Relaxed structures: Hg4STe3

The amount of Sb in Hg4STe3 was varied, by putting it in place of one Te atom (site 2 of 2) in cells of 32 and 16 atoms. In each cell the atoms and the lattice relaxed.

Hg4STe3 (P-4m2), relaxed in PBEsol (VASP):
{"group": "P-4m2", "cell": {"a": 4.513, "c": 12.64}, "sites": [["Hg", "2g", 0, 0.5, 0.1325], ["Hg", "2g", 0, 0.5, 0.6043], ["S", "1d", 0, 0, 0.5], ["Te", "1a", 0, 0, 0], ["Te", "2f", 0.5, 0.5, 0.2642]]}

Hg4STe3 (P-4m2), relaxed in SOGGA (VASP):
{"group": "P-4m2", "cell": {"a": 4.492, "c": 12.572}, "sites": [["Hg", "2g", 0, 0.5, 0.1326], ["Hg", "2g", 0, 0.5, 0.604], ["S", "1d", 0, 0, 0.5], ["Te", "1a", 0, 0, 0], ["Te", "2f", 0.5, 0.5, 0.2644]]}

Sb substituting for Te (site 2 of 2) in Hg4STe3 (P-4m2), 8.33% Sb, spin-polarized, relaxed in r2SCAN (VASP):
32
Lattice="0 9.066 0 -9.0767 0 0 -4.5384 -4.533 12.8473" pbc="T T T"
Te -4.51 4.536 0.002
Te -0.028 4.536 0.002
Te -4.51 9.063 0.002
Te -0.028 9.063 0.002
Hg -8.988 2.267 1.715
Hg -4.627 2.267 1.715
Hg -9.057 6.799 1.723
Hg -4.558 6.799 1.723
Sb -6.808 2.266 3.375
Te -2.269 2.266 3.355
Te -6.808 6.8 3.427
Te -2.269 6.799 3.397
Hg -2.269 0.017 5.077
Hg -6.808 0.109 5.064
Hg -6.808 4.424 5.064
Hg -2.269 4.516 5.077
S -9.092 -0.011 6.43
S -4.523 -0.011 6.43
S -9.092 4.544 6.43
S -4.523 4.544 6.43
Hg -9.107 2.267 7.749
Hg -4.508 2.267 7.749
Hg -9.106 -2.266 7.77
Hg -4.51 -2.266 7.77
Te -6.808 -2.267 9.435
Te -6.808 2.266 9.41
Te -11.346 -2.266 9.498
Te -11.346 2.266 9.476
Hg -6.808 0.01 11.099
Hg -6.808 4.523 11.099
Hg -11.346 0.009 11.184
Hg -11.346 4.524 11.184

Sb substituting for Te (site 2 of 2) in Hg4STe3 (P-4m2), 8.33% Sb, spin-polarized, relaxed in PBEsol (VASP):
32
Lattice="0 8.9718 0 -9.0173 0 0 -4.5086 -4.4859 12.7165" pbc="T T T"
Hg -8.934 2.243 1.704
Hg -4.592 2.243 1.704
Hg -9.001 6.729 1.704
Hg -4.525 6.729 1.704
Sb -6.763 2.243 3.34
Te -2.254 2.243 3.316
Te -6.763 6.729 3.379
Te -2.254 6.729 3.357
Hg -2.254 0.021 5.021
Hg -6.763 0.093 5.022
Hg -6.763 4.393 5.022
Hg -2.254 4.465 5.021
S -9.032 -0.011 6.361
S -4.494 -0.011 6.361
S -9.032 4.497 6.361
S -4.494 4.497 6.361
Hg -9.041 -2.243 7.693
Hg -4.485 -2.243 7.693
Hg -9.041 2.243 7.673
Hg -4.485 2.243 7.673
Te -6.763 -2.243 9.339
Te -6.763 2.243 9.315
Te -11.272 -2.243 9.398
Te -11.272 2.243 9.376
Hg -6.763 0.01 10.997
Hg -6.763 4.476 10.997
Hg -11.272 0.009 11.072
Hg -11.272 4.477 11.072
Te -8.992 0.002 12.715
Te -4.534 0.002 12.715
Te -8.992 4.484 12.715
Te -4.534 4.484 12.715

Sb substituting for Te (site 2 of 2) in Hg4STe3 (P-4m2), 8.33% Sb, spin-polarized, relaxed in SOGGA (VASP):
32
Lattice="0 8.9305 0 -8.975 0 0 -4.4875 -4.4652 12.6463" pbc="T T T"
Te -4.461 4.468 -0.001
Te -0.027 4.468 -0.001
Te -4.461 8.928 -0.001
Te -0.027 8.928 -0.001
Hg -8.895 2.233 1.693
Hg -4.567 2.233 1.693
Hg -8.957 6.698 1.697
Hg -4.506 6.698 1.697
Sb -6.731 2.233 3.32
Te -2.244 2.233 3.297
Te -2.244 6.698 3.34
Te -6.731 6.698 3.366
Hg -2.244 0.021 4.997
Hg -6.731 0.094 4.999
Hg -6.731 4.371 4.999
Hg -2.244 4.444 4.997
S -8.99 -0.012 6.325
S -4.473 -0.012 6.325
S -8.99 4.477 6.325
S -4.473 4.477 6.325
Hg -9 -2.233 7.649
Hg -4.462 -2.233 7.649
Hg -9.001 2.233 7.625
Hg -4.462 2.233 7.625
Te -11.219 -2.233 9.348
Te -6.731 -2.233 9.287
Te -11.219 2.233 9.324
Te -6.731 2.233 9.259
Hg -6.731 0.011 10.934
Hg -6.731 4.454 10.934
Hg -11.219 0.009 11.013
Hg -11.219 4.456 11.013

Sb substituting for Te (site 2 of 2) in Hg4STe3 (P-4m2), 16.7% Sb, relaxed in r2SCAN (VASP):
16
Lattice="-4.5121 4.4747 0 -4.5121 -4.4747 0 0 -4.4747 13.0144" pbc="T T T"
Hg -4.447 -2.237 1.765
Hg -4.578 2.237 1.765
Te -6.768 -2.237 3.425
Sb -2.256 -2.237 3.404
Hg -2.256 -0.095 5.115
Hg -6.768 0.095 5.115
S -4.512 -4.475 6.519
S -4.512 0 6.519
Hg -4.507 -6.712 7.866
Hg -4.517 -2.237 7.866
Te -6.768 -2.237 9.578
Te -2.256 -2.237 9.581
Hg -6.768 -4.477 11.296
Hg -2.256 -4.472 11.296
Te -4.512 -4.475 13.01
Te -4.512 0 13.01

Sb substituting for Te (site 2 of 2) in Hg4STe3 (P-4m2), 16.7% Sb, relaxed in PBEsol (VASP):
16
Lattice="-4.4678 4.4326 0 -4.4678 -4.4326 0 0 -4.4326 12.908" pbc="T T T"
Hg -4.416 -2.216 1.743
Hg -4.52 2.216 1.743
Te -6.702 -2.216 3.396
Sb -2.234 -2.216 3.373
Hg -2.234 -0.083 5.08
Hg -6.702 0.083 5.08
S -4.468 -4.433 6.463
S -4.468 0 6.463
Hg -4.467 -6.649 7.801
Hg -4.468 -2.216 7.801
Te -6.702 -2.216 9.498
Te -2.234 -2.216 9.509
Hg -6.702 -4.431 11.205
Hg -2.234 -4.434 11.205
Te -4.468 -4.433 12.905
Te -4.468 0 12.905

Sb substituting for Te (site 2 of 2) in Hg4STe3 (P-4m2), 16.7% Sb, relaxed in SOGGA (VASP):
16
Lattice="-4.4454 4.4079 0 -4.4454 -4.4079 0 0 -4.4079 12.8525" pbc="T T T"
Hg -4.399 -2.204 1.736
Hg -4.492 2.204 1.736
Te -6.668 -2.204 3.385
Sb -2.223 -2.204 3.355
Hg -2.223 -0.085 5.062
Hg -6.668 0.085 5.062
S -4.445 -4.408 6.434
S -4.445 0 6.434
Hg -4.447 -6.612 7.765
Hg -4.444 -2.204 7.765
Te -6.668 -2.204 9.454
Te -2.223 -2.204 9.468
Hg -6.668 -4.404 11.157
Hg -2.223 -4.412 11.157
Te -4.445 -4.408 12.85
Te -4.445 0 12.85
